Relaxed structures: amorphous Hf64Si26Al10 oxide

A learned potential made each cell by melting and quenching, and DFT then relaxed it at 0 K.

A cell of the glass, with its volume free (Al4Hf22O68Si9), relaxed in r2SCAN+rVV10:
103
Lattice="10.9958 0 0 0 10.9958 0 0 0 10.9958" pbc="T T T"
O 8.899 2.513 0.268
O 2.957 2.378 0.426
O 4.967 6.858 0.523
O 5.34 9.476 0.518
Hf 9.717 0.596 0.629
O 2.856 8.136 0.65
O 5.367 1.075 0.789
O 10.856 9.68 0.83
O 0.699 1.272 0.88
O 6.756 4.011 0.878
O 0.196 3.967 0.966
Hf 6.857 6.026 1.007
O 9.031 5.135 1.107
Hf 5.005 2.993 1.171
Hf 3.01 6.205 1.328
O 7.516 7.958 1.344
O 8.176 10.399 1.276
O 0.392 7.183 1.454
Si 5.084 10.745 1.585
Hf 1.633 2.82 1.805
O 4.363 4.84 2.006
O 3.51 10.601 2.046
Hf 8.225 3.359 2.156
Al 0.074 8.775 2.334
Hf 10.703 5.377 2.369
O 9.349 1.561 2.506
O 1.751 4.8 2.558
O 6.54 2.487 2.908
Hf 7.732 9.257 2.949
O 6.037 10.631 2.908
O 3.5 2.723 3.034
O 7.233 5.505 2.983
O 3.158 6.713 3.308
O 1.495 9.213 3.328
O 9.675 8.845 3.38
Si 2.894 10.095 3.45
O 9.741 3.998 3.473
O 1.05 2.168 3.616
Hf 3.453 4.714 3.932
O 0.204 6.545 4.015
O 6.391 8.136 4.138
O 3.778 8.938 4.155
O 8.315 10.752 4.333
Hf 6.84 1.144 4.397
Hf 10.18 1.795 4.357
Al 2.619 1.929 4.368
O 2.899 0.273 4.538
Hf 6.894 6.245 4.768
Hf 2.084 7.619 4.79
O 10.922 0.132 4.976
O 5.125 5.059 4.955
O 8.753 6.842 5.021
O 8.362 2.238 5.286
O 2.194 5.678 5.34
Si 10.285 6.689 5.38
O 2.755 3.24 5.493
Hf 9.696 9.746 5.646
O 5.964 10.779 5.646
O 5.531 2.194 5.735
Hf 5.051 8.973 5.714
O 0.034 8.085 5.88
O 10.826 2.899 6.113
O 7.343 4.58 6.126
Al 5.689 3.911 6.198
O 10.463 5.369 6.326
Hf 1.285 4.325 6.43
O 3.104 8.121 6.436
O 7.933 9.152 6.397
O 6.083 7.44 6.655
Al 5.089 0.785 6.85
Hf 8.991 3.573 6.803
O 4.118 10.321 7.067
O 9.84 10.639 7.443
Si 7.338 8.159 7.49
O 4.916 4.146 7.698
O 8.509 7.053 7.787
O 8.871 2.056 8.087
O 1.814 5.228 8.072
Hf 2.84 9.198 8.263
O 5.07 1.579 8.373
Si 9.428 0.625 8.627
O 8.856 4.612 8.665
Si 4.598 3.047 8.816
O 6.798 8.904 8.81
O 2.88 2.999 8.897
O 1.178 8.387 8.962
Si 8.776 6.227 9.132
O 2.468 10.908 9.253
Si 1.984 4.352 9.387
O 4.185 8.367 9.384
O 0.621 3.41 9.534
O 10.713 0.897 9.633
O 8.469 0.044 9.859
O 10.258 6.145 9.904
Hf 1.675 1.451 10.038
O 9.28 8.458 9.976
O 7.528 6.369 10.142
O 5.001 3.534 10.263
Hf 9.855 4.017 10.444
Hf 0.092 8.029 10.501
Hf 7.64 9.242 10.593
O 2.381 5.207 10.675
Si 4.325 8.273 10.965

A cell of the glass, with its volume free (Al4Hf22O68Si9), relaxed in r2SCAN+rVV10:
103
Lattice="10.7484 0 0 0 10.7484 0 0 0 10.7484" pbc="T T T"
O 6.286 4.19 0.156
Si 4.088 6.226 0.213
O 8.429 2.678 0.444
O 5.663 6.756 0.409
O 2.781 7.122 0.412
O 0.61 1.85 0.558
O 2.662 0.389 0.955
O 8.259 5.619 1.056
Hf 5.912 9.969 1.094
Hf 2.863 9.022 1.189
O 6.428 1.163 1.344
O 10.631 4.646 1.33
Si 9.114 9.16 1.321
O 3.994 5.235 1.496
O 3.198 2.854 1.577
O 9.792 10.674 1.635
Hf 1.983 4.647 1.661
O 7.549 9.073 1.744
Hf 6.299 5.256 2.034
O 9.954 7.924 1.982
Hf 1.072 0.731 2.14
O 4.512 9.71 2.501
O 1.371 9.549 2.573
Hf 9.549 5.866 2.661
Al 6.448 1.956 2.919
O 5.611 3.501 2.87
O 0.951 6.072 2.928
O 2.973 7.644 3.211
O 1.678 3.499 3.348
O 5.468 6.551 3.315
O 2.58 1.066 3.462
O 8.142 2.218 3.454
Hf 3.686 2.816 3.547
O 7.822 5.095 3.5
Hf 0.874 7.971 3.684
O 10.681 1.059 3.923
O 5.167 1.231 3.932
Si 4.015 6.624 3.991
O 3.4 5.068 4.165
Al 4.579 10.269 4.212
Si 9.079 1.086 4.253
O 10.158 4.54 4.305
O 8.318 10.444 4.349
O 9.707 7.264 4.409
Hf 1.339 4.891 4.844
Hf 8.439 3.844 5.061
O 5.822 9.401 5.075
Hf 1.702 0.5 5.169
O 1.519 6.868 5.324
O 0.695 9.356 5.276
O 3.199 9.95 5.325
O 4.187 7.223 5.544
O 8.914 1.87 5.676
O 2.803 2.215 5.661
Al 7.412 9.895 5.747
O 6.588 3.801 5.759
Si 9.115 7.341 5.912
O 7.673 8.074 5.914
O 8.887 5.812 6.445
Hf 2.502 8.088 6.622
O 0.431 0.761 6.699
O 1.263 4.34 6.702
Hf 5.718 7.951 6.733
Al 10.588 9.678 6.826
O 4.203 3.926 6.86
Si 5.77 4.261 7.037
O 8.891 10.327 7.049
Si 3.528 2.448 7.114
O 9.244 3.635 7.099
O 9.968 8.02 7.077
O 5.922 5.877 7.308
O 4.539 1.232 7.369
O 6.424 9.956 7.358
Hf 9.646 1.68 7.646
O 4.163 8.775 7.731
Si 9.415 5.072 7.827
O 1.304 9.271 7.835
O 2.394 6.665 7.899
O 2.613 2.791 8.423
O 6.297 3.635 8.455
Hf 1.994 4.869 8.488
O 6.875 7.748 8.697
Hf 4.67 10.496 8.749
O 10.693 5.305 8.812
Hf 7.868 9.532 8.765
O 8.153 1.149 9.034
O 8.311 5.256 9.029
O 10.68 0.224 9.093
O 2.634 0.29 9.122
O 10.119 2.776 9.315
Si 1.322 10.083 9.252
Hf 6.335 5.791 9.403
O 4.231 5.532 9.488
O 6.437 10.41 9.878
O 4.691 1.648 10.028
Hf 6.547 2.367 10.152
O 9.022 9.39 10.429
Hf 2.736 2.056 10.475
O 1.967 4.13 10.454
Hf 9.609 1.097 10.626
Hf 9.454 4.313 10.563
O 1.298 9.225 10.581
O 4.359 9.392 10.612
